Relaxed structures from a DFT study of the reaction GaH(g) + H* → GaH2* (insertion in a surface bond) at a surface In atom on H-covered InN(0001)

They can include metastable forms and reference structures, such as a clean host or a free molecule. Learned potentials proposed many of the starting structures, and made any amorphous part.

A slab (B3F9GaH19In48N48), relaxed in r2SCAN+rVV10 with the first 45 atoms held:
128
Lattice="12.2549 0 0 -6.1275 10.6131 0 0 0 27.5" pbc="T T F"
F 3.507 1.156 6
F 9.5 2.459 6
F -0.753 3.46 6
F -2.62 4.693 6
F 3.373 5.997 6
F 5.375 6.998 6
F 3.507 8.231 6
F -2.754 9.535 6
F -0.753 10.536 6
B 4.085 0 6.457
B -2.042 3.538 6.457
B 4.085 7.075 6.457
H 10.213 0 6.987
H 1.021 1.769 6.987
H 7.149 1.769 6.987
H 4.085 3.538 6.987
H 1.021 5.307 6.987
H 7.149 5.307 6.987
H -2.043 7.075 6.987
H -5.106 8.844 6.987
H 1.021 8.844 6.987
N 4.085 0 7.997
N 10.213 0 7.997
N 1.021 1.769 7.997
N 7.149 1.769 7.997
N -2.042 3.538 7.997
N 4.085 3.538 7.997
N 1.021 5.307 7.997
N 7.149 5.307 7.997
N -2.043 7.075 7.997
N 4.085 7.075 7.997
N -5.106 8.844 7.997
N 1.021 8.844 7.997
In 2.042 0 8.685
In 8.17 0 8.685
In -1.021 1.769 8.685
In 5.106 1.769 8.685
In 2.042 3.538 8.685
In 8.17 3.538 8.685
In -1.021 5.307 8.685
In 5.106 5.307 8.685
In -4.085 7.075 8.685
In 2.042 7.075 8.685
In -1.021 8.844 8.685
In 5.106 8.844 8.685
N 2.036 -0.001 10.85
N -1.017 1.763 10.849
N 2.04 3.538 10.831
N -1.017 5.312 10.849
N -4.083 7.078 10.831
N 2.036 7.076 10.849
N -1.018 8.838 10.85
N 5.109 8.85 10.849
N 2.044 10.611 10.831
N 5.107 1.771 10.86
N 8.168 3.537 10.86
N 5.107 5.305 10.86
In 10.211 0.001 11.545
In 1.023 1.77 11.544
In 7.154 1.76 11.544
In -2.031 3.537 11.545
In 4.075 3.538 11.544
In 1.023 5.306 11.545
In 7.154 5.315 11.543
In -2.043 7.074 11.544
In 4.079 7.085 11.544
In 1.022 8.846 11.544
In 7.148 8.843 11.544
In -2.048 10.604 11.545
N 10.206 0.001 13.705
N 7.161 1.747 13.721
N 1.025 1.776 13.704
N -2.02 3.538 13.745
N 4.06 3.538 13.721
N 1.025 5.301 13.705
N 7.161 5.328 13.72
N -2.049 7.075 13.704
N 4.074 7.095 13.745
N -5.103 8.838 13.704
N 1.026 8.851 13.704
N -2.053 10.594 13.747
In 5.108 1.772 14.333
In 8.168 3.538 14.332
In 5.108 5.305 14.333
In 2.003 0.001 14.398
In -1.002 1.736 14.399
In 2.014 3.539 14.434
In -1.002 5.34 14.398
In -4.07 7.1 14.432
In 2.005 7.075 14.4
In -1 8.811 14.397
In 5.125 8.876 14.398
In 2.058 10.588 14.434
N -0.988 1.727 16.585
N 5.103 1.763 16.562
N 2.016 3.538 16.606
N 8.175 3.538 16.56
N -0.99 5.345 16.582
N 5.104 5.31 16.562
N -4.072 7.097 16.603
N 1.99 7.083 16.585
N -1.001 8.795 16.583
N 5.124 8.89 16.582
N -4.138 10.606 16.583
N 2.056 10.59 16.605
In -1.989 3.536 16.945
In 4.057 7.121 16.948
In -2.071 10.565 16.935
In 7.162 1.747 17.138
In 4.059 3.538 17.139
In 7.162 5.329 17.137
In 10.213 0.006 17.432
In 1.028 1.765 17.433
In 1.026 5.31 17.432
In -2.043 7.066 17.43
In 1.014 8.849 17.433
In 7.14 8.839 17.43
H 6.87 2.254 19.087
H 4.66 3.53 19.095
H 6.87 4.806 19.091
H 10.205 0.029 19.17
H 1.061 1.765 19.171
H 1.051 5.314 19.171
H -2.055 7.052 19.169
H 7.131 8.817 19.169
H 0.995 8.882 19.171
Ga 6.135 3.53 19.827
H 6.147 3.522 21.364

A slab (B3F9GaH19In48N48), relaxed in r2SCAN+rVV10 with the first 45 atoms held:
128
Lattice="12.2549 0 0 -6.1275 10.6131 0 0 0 27.5" pbc="T T F"
F 3.507 1.156 6
F 9.5 2.459 6
F -0.753 3.46 6
F -2.62 4.693 6
F 3.373 5.997 6
F 5.375 6.998 6
F 3.507 8.231 6
F -2.754 9.535 6
F -0.753 10.536 6
B 4.085 0 6.457
B -2.042 3.538 6.457
B 4.085 7.075 6.457
H 10.213 0 6.987
H 1.021 1.769 6.987
H 7.149 1.769 6.987
H 4.085 3.538 6.987
H 1.021 5.307 6.987
H 7.149 5.307 6.987
H -2.043 7.075 6.987
H -5.106 8.844 6.987
H 1.021 8.844 6.987
N 4.085 0 7.997
N 10.213 0 7.997
N 1.021 1.769 7.997
N 7.149 1.769 7.997
N -2.042 3.538 7.997
N 4.085 3.538 7.997
N 1.021 5.307 7.997
N 7.149 5.307 7.997
N -2.043 7.075 7.997
N 4.085 7.075 7.997
N -5.106 8.844 7.997
N 1.021 8.844 7.997
In 2.042 0 8.685
In 8.17 0 8.685
In -1.021 1.769 8.685
In 5.106 1.769 8.685
In 2.042 3.538 8.685
In 8.17 3.538 8.685
In -1.021 5.307 8.685
In 5.106 5.307 8.685
In -4.085 7.075 8.685
In 2.042 7.075 8.685
In -1.021 8.844 8.685
In 5.106 8.844 8.685
N 8.17 0 10.828
N 2.043 3.538 10.843
N -4.085 7.075 10.828
N 5.113 1.768 10.853
N 11.23 1.763 10.853
N 8.164 3.538 10.851
N -1.026 5.312 10.853
N 5.114 5.308 10.853
N 2.041 7.082 10.853
N -1.018 8.839 10.851
N 5.109 8.849 10.851
N -4.087 10.606 10.853
In 1.016 1.759 11.533
In 7.157 1.764 11.547
In 4.097 3.538 11.534
In 10.208 3.538 11.548
In 1.015 5.317 11.533
In 7.158 5.311 11.548
In -2.05 7.081 11.547
In 7.149 8.835 11.546
In 1.021 8.854 11.547
In -2.04 10.609 11.549
In 4.077 10.608 11.546
In 4.087 7.079 11.551
N 1.012 1.752 13.706
N 7.166 1.754 13.707
N 4.105 3.538 13.708
N 1.011 5.323 13.707
N 7.166 5.322 13.708
N -2.063 7.084 13.706
N 7.154 8.823 13.706
N 1.027 8.866 13.707
N 4.064 10.606 13.706
N 10.202 3.538 13.753
N 4.091 7.083 13.757
N -2.035 10.605 13.754
In 2.043 3.537 14.298
In 11.221 1.739 14.373
In 5.14 1.774 14.377
In 8.129 3.538 14.403
In -1.034 5.337 14.374
In 5.14 5.3 14.377
In 2.022 7.101 14.374
In -1 8.809 14.403
In 5.128 8.881 14.401
In -4.103 10.588 14.373
In 8.171 0 14.469
In -4.084 7.077 14.47
N 2.042 3.538 16.465
N 11.225 1.732 16.592
N 5.142 1.779 16.597
N 8.121 3.537 16.587
N -1.031 5.342 16.593
N 5.143 5.292 16.599
N -4.085 7.076 16.609
N 2.014 7.099 16.595
N -0.996 8.801 16.587
N 5.13 8.883 16.585
N -4.111 10.59 16.591
N 2.042 10.611 16.608
In 4.097 7.095 16.945
In 10.189 3.537 16.951
In -2.03 10.592 16.952
In 1.026 1.779 17.118
In 4.072 3.536 17.126
In 1.024 5.296 17.12
In 7.184 1.751 17.437
In 7.185 5.323 17.437
In -2.074 7.096 17.437
In 7.148 8.808 17.435
In 1.019 8.881 17.437
In 4.054 10.591 17.435
H 1.288 2.255 19.091
H 3.501 3.534 19.094
H 1.292 4.816 19.092
H 10.27 0.023 19.171
H 7.11 1.8 19.174
H 7.104 5.284 19.174
H -1.992 7.059 19.174
H 1.024 8.788 19.174
H -5.111 8.907 19.171
Ga 2.023 3.533 19.829
H 2.022 3.532 21.368

A slab (B3F9GaH19In48N48), relaxed in r2SCAN+rVV10 with the first 45 atoms held:
128
Lattice="12.2549 0 0 -6.1275 10.6131 0 0 0 27.5" pbc="T T F"
F 3.507 1.156 6
F 9.5 2.459 6
F -0.753 3.46 6
F -2.62 4.693 6
F 3.373 5.997 6
F 5.375 6.998 6
F 3.507 8.231 6
F -2.754 9.535 6
F -0.753 10.536 6
B 4.085 0 6.457
B -2.042 3.538 6.457
B 4.085 7.075 6.457
H 10.213 0 6.987
H 1.021 1.769 6.987
H 7.149 1.769 6.987
H 4.085 3.538 6.987
H 1.021 5.307 6.987
H 7.149 5.307 6.987
H -2.043 7.075 6.987
H -5.106 8.844 6.987
H 1.021 8.844 6.987
N 4.085 0 7.997
N 10.213 0 7.997
N 1.021 1.769 7.997
N 7.149 1.769 7.997
N -2.042 3.538 7.997
N 4.085 3.538 7.997
N 1.021 5.307 7.997
N 7.149 5.307 7.997
N -2.043 7.075 7.997
N 4.085 7.075 7.997
N -5.106 8.844 7.997
N 1.021 8.844 7.997
In 2.042 0 8.685
In 8.17 0 8.685
In -1.021 1.769 8.685
In 5.106 1.769 8.685
In 2.042 3.538 8.685
In 8.17 3.538 8.685
In -1.021 5.307 8.685
In 5.106 5.307 8.685
In -4.085 7.075 8.685
In 2.042 7.075 8.685
In -1.021 8.844 8.685
In 5.106 8.844 8.685
N 8.176 0.003 10.828
N 5.109 1.768 10.85
N 2.043 3.538 10.83
N 8.169 3.535 10.849
N -1.024 5.309 10.85
N 5.115 5.3 10.839
N -4.086 7.082 10.828
N 2.033 7.079 10.839
N -1.023 8.842 10.849
N 5.113 8.857 10.834
N 11.228 1.761 10.851
N -4.089 10.604 10.851
In 1.018 1.764 11.533
In 4.09 3.54 11.544
In 1.021 5.311 11.544
In 7.156 5.311 11.544
In 4.089 7.083 11.517
In 1.022 8.852 11.544
In 4.082 -0.001 11.562
In 7.152 1.765 11.551
In -2.042 3.535 11.562
In -2.048 7.077 11.551
In 7.138 8.838 11.569
In 4.085 10.602 11.568
N 1.018 1.764 13.68
N 7.154 1.761 13.704
N 4.086 3.548 13.696
N 1.03 5.312 13.696
N 7.164 5.325 13.685
N -2.052 7.076 13.704
N 4.093 7.089 13.662
N 7.126 8.825 13.719
N 1.029 8.867 13.685
N 4.08 10.584 13.719
N 4.081 0.001 13.756
N -2.04 3.534 13.756
In 11.247 1.721 14.394
In 5.123 1.801 14.39
In 2.037 3.527 14.381
In 8.129 3.547 14.396
In -1.002 5.337 14.39
In 5.118 5.336 14.377
In 2.063 7.1 14.377
In -0.993 8.814 14.396
In -4.133 10.6 14.393
In 8.173 0.001 14.462
In -4.085 7.078 14.463
In 5.092 8.819 14.484
N 2.032 3.519 16.521
N 5.147 5.328 16.496
N 2.04 7.122 16.496
N 8.164 0.013 16.59
N 11.26 1.72 16.566
N 5.113 1.805 16.597
N 8.141 3.536 16.569
N -0.994 5.331 16.597
N -4.07 7.077 16.59
N -1.008 8.818 16.569
N 5.086 8.809 16.634
N -4.14 10.611 16.566
In 10.216 3.516 16.894
In -2.063 10.606 16.894
In 4.081 3.608 17.183
In 1.084 5.338 17.182
In 1.028 1.781 17.395
In 7.174 1.754 17.421
In 7.141 5.329 17.378
In 4.068 7.044 17.399
In -2.068 7.089 17.421
In 1.045 8.849 17.378
In 7.132 8.814 17.415
In 4.067 10.583 17.415
H 3.824 4.071 19.015
H 1.614 5.347 19.014
H 10.215 0.089 19.144
H 7.069 1.831 19.149
H 1.078 1.864 19.126
H 7.079 5.259 19.113
H -1.948 7.036 19.149
H 1.016 8.761 19.113
H -5.031 8.892 19.144
Ga 3.286 5.692 19.518
H 3.206 5.553 21.056
